Relaxed crystal structures

KSb3O4Br2 (Amm2), relaxed in r2SCAN:
{"group": "Amm2", "cell": {"a": 5.451, "b": 5.447, "c": 13.212}, "sites": [["K", "2a", 0, 0, 0], ["Sb", "2a", 0, 0, 0.284], ["Sb", "2b", 0.5, 0, 0.4393], ["Sb", "2b", 0.5, 0, 0.7815], ["O", "8f", 0.2631, 0.2362, 0.3604], ["Br", "2a", 0, 0, 0.6387], ["Br", "2b", 0.5, 0, 0.1233]]}

CsSb3O4Br2 (Amm2), relaxed in r2SCAN:
{"group": "Amm2", "cell": {"a": 5.464, "b": 5.45, "c": 15.294}, "sites": [["Cs", "2a", 0, 0, 0], ["Sb", "2a", 0, 0, 0.2725], ["Sb", "2b", 0.5, 0, 0.4039], ["Sb", "2b", 0.5, 0, 0.7701], ["O", "8f", 0.2637, 0.2363, 0.3409], ["Br", "2a", 0, 0, 0.6565], ["Br", "2b", 0.5, 0, 0.1416]]}

RbSb3O4Cl2 (Amm2), relaxed in r2SCAN:
{"group": "Amm2", "cell": {"a": 5.404, "b": 5.391, "c": 13.549}, "sites": [["Rb", "2a", 0, 0, 0], ["Sb", "2a", 0, 0, 0.2673], ["Sb", "2b", 0.5, 0, 0.4182], ["Sb", "2b", 0.5, 0, 0.7633], ["O", "8f", 0.2626, 0.2373, 0.3434], ["Cl", "2a", 0, 0, 0.6413], ["Cl", "2b", 0.5, 0, 0.1253]]}

RbSb3O4I2 (P1), relaxed in r2SCAN:
{"group": "P1", "cell": {"a": 6.756, "b": 5.724, "c": 7.662, "alpha": 68.31, "beta": 87.43, "gamma": 84.38}, "sites": [["Rb", "1a", 0.02, 0.02, 0], ["Sb", "1a", -0.1247, 0.7568, 0.6159], ["Sb", "1a", 0.4673, 0.1482, 0.6571], ["Sb", "1a", 0.5016, 0.4983, 0.9574], ["O", "1a", 0.3549, 0.8177, 0.789], ["O", "1a", 0.7426, 0.4759, 0.7999], ["O", "1a", 0.7442, 0.9842, 0.7345], ["O", "1a", 0.382, 0.2616, 0.8692], ["I", "1a", 0.0532, 0.3478, 0.3195], ["I", "1a", 0.583, 0.8491, 0.3328]]}

NaSb3O4I2 (P1), relaxed in r2SCAN:
{"group": "P1", "cell": {"a": 5.935, "b": 5.627, "c": 7.395, "alpha": 68.25, "beta": 88.27, "gamma": 87.14}, "sites": [["Na", "1a", 0.02, 0.02, 0], ["Sb", "1a", -0.0583, 0.707, 0.6436], ["Sb", "1a", 0.5001, 0.1129, 0.6893], ["Sb", "1a", 0.5144, 0.4587, 0.9961], ["O", "1a", 0.3459, 0.7789, 0.8171], ["O", "1a", 0.7735, 0.4119, 0.817], ["O", "1a", 0.7978, 0.9131, 0.7871], ["O", "1a", 0.3609, 0.2213, 0.9005], ["I", "1a", 0.0642, 0.3418, 0.3042], ["I", "1a", 0.5908, 0.8233, 0.3493]]}

LiSb3O4I2 (P1), relaxed in r2SCAN:
{"group": "P1", "cell": {"a": 5.615, "b": 5.633, "c": 7.227, "alpha": 68.49, "beta": 89.09, "gamma": 90.23}, "sites": [["Li", "1a", 0.04, 0.083, 0.91], ["Sb", "1a", 0.0145, 0.7033, 0.6227], ["Sb", "1a", 0.5504, 0.0913, 0.6603], ["Sb", "1a", 0.5501, 0.4292, 0.9788], ["O", "1a", 0.3749, 0.7471, 0.7889], ["O", "1a", 0.8309, 0.3903, 0.8033], ["O", "1a", 0.8531, 0.8886, 0.7817], ["O", "1a", 0.3749, 0.2036, 0.865], ["I", "1a", 0.0958, 0.3117, 0.3146], ["I", "1a", 0.6192, 0.8059, 0.3155]]}

LiSb3O4Br2 (P1), relaxed in r2SCAN:
{"group": "P1", "cell": {"a": 5.399, "b": 5.473, "c": 6.886, "alpha": 67.17, "beta": 86.77, "gamma": 91.56}, "sites": [["Li", "1a", 0.04, 0.08, 0.916], ["Sb", "1a", 0.0604, 0.7438, 0.5755], ["Sb", "1a", 0.5856, 0.1522, 0.6212], ["Sb", "1a", 0.5615, 0.4625, 0.9619], ["O", "1a", 0.3762, 0.7786, 0.7513], ["O", "1a", 0.8458, 0.4102, 0.7596], ["O", "1a", 0.8665, 0.9099, 0.7495], ["O", "1a", 0.381, 0.2272, 0.8464], ["Br", "1a", 0.1128, 0.3569, 0.2743], ["Br", "1a", 0.6637, 0.8629, 0.2628]]}

NaSb3O4I2 (Amm2), relaxed in r2SCAN:
{"group": "Amm2", "cell": {"a": 5.479, "b": 5.506, "c": 13.305}, "sites": [["Na", "2a", 0, 0, 0], ["Sb", "2a", 0, 0, 0.3224], ["Sb", "2b", 0.5, 0, 0.4783], ["Sb", "2b", 0.5, 0, 0.8225], ["O", "8f", 0.2611, 0.2371, 0.3982], ["I", "2a", 0, 0, 0.6601], ["I", "2b", 0.5, 0, 0.1446]]}

NaSb3O4I2 (P1), relaxed in r2SCAN:
{"group": "P1", "cell": {"a": 5.54, "b": 5.871, "c": 7.655, "alpha": 98.42, "beta": 109.95, "gamma": 90.13}, "sites": [["Na", "1a", 0, 0, 0], ["Sb", "1a", 0.3302, 0.0753, 0.6265], ["Sb", "1a", 0.3658, 0.5092, 0.955], ["Sb", "1a", 0.7054, 0.6002, 0.6064], ["O", "1a", 0.06, 0.653, 0.7963], ["O", "1a", 0.2291, 0.1868, 0.853], ["O", "1a", 0.5403, 0.3882, 0.7311], ["O", "1a", 0.6009, 0.8717, 0.756], ["I", "1a", 0.0775, 0.5202, 0.2388], ["I", "1a", 0.6278, 0.048, 0.3198]]}

KSb3O4I2 (P1), relaxed in r2SCAN:
{"group": "P1", "cell": {"a": 5.576, "b": 5.998, "c": 7.865, "alpha": 97.92, "beta": 108.94, "gamma": 88.4}, "sites": [["K", "1a", 0, 0, 0], ["Sb", "1a", 0.3487, 0.0749, 0.5974], ["Sb", "1a", 0.3809, 0.4996, 0.9074], ["Sb", "1a", 0.7174, 0.5874, 0.5717], ["O", "1a", 0.0629, 0.6228, 0.7568], ["O", "1a", 0.2757, 0.1805, 0.8318], ["O", "1a", 0.5567, 0.3808, 0.6979], ["O", "1a", 0.595, 0.8492, 0.7123], ["I", "1a", 0.1141, 0.5306, 0.2258], ["I", "1a", 0.6594, 0.0455, 0.3162]]}

CsSb3O4I2 (P1), relaxed in r2SCAN:
{"group": "P1", "cell": {"a": 5.623, "b": 6.133, "c": 8.379, "alpha": 97.18, "beta": 108.77, "gamma": 86.76}, "sites": [["Cs", "1a", 0, 0, 0], ["Sb", "1a", 0.3662, 0.0561, 0.5864], ["Sb", "1a", 0.4022, 0.4765, 0.8643], ["Sb", "1a", 0.7276, 0.5658, 0.5554], ["O", "1a", 0.0662, 0.5788, 0.7389], ["O", "1a", 0.3312, 0.16, 0.8202], ["O", "1a", 0.5666, 0.3665, 0.6767], ["O", "1a", 0.5944, 0.8155, 0.6888], ["I", "1a", 0.1515, 0.5345, 0.2591], ["I", "1a", 0.6892, 0.0368, 0.3462]]}

RbSb3O4I2 (P1), relaxed in r2SCAN:
{"group": "P1", "cell": {"a": 5.762, "b": 5.958, "c": 7.805, "alpha": 72.02, "beta": 88.35, "gamma": 87.12}, "sites": [["Rb", "1a", 0.533, 0.507, 0.987], ["Sb", "1a", 0.1002, 0.7816, 0.5582], ["Sb", "1a", 0.9827, 0.0189, 0.8738], ["Sb", "1a", 0.4751, 0.2919, 0.5615], ["O", "1a", 0.7132, 0.2192, 0.7595], ["O", "1a", 0.9056, 0.7587, 0.7845], ["O", "1a", 0.2575, 0.0156, 0.6855], ["O", "1a", 0.2814, 0.4854, 0.6872], ["I", "1a", 0.0302, 0.4094, 0.2729], ["I", "1a", 0.5464, 0.8923, 0.2928]]}
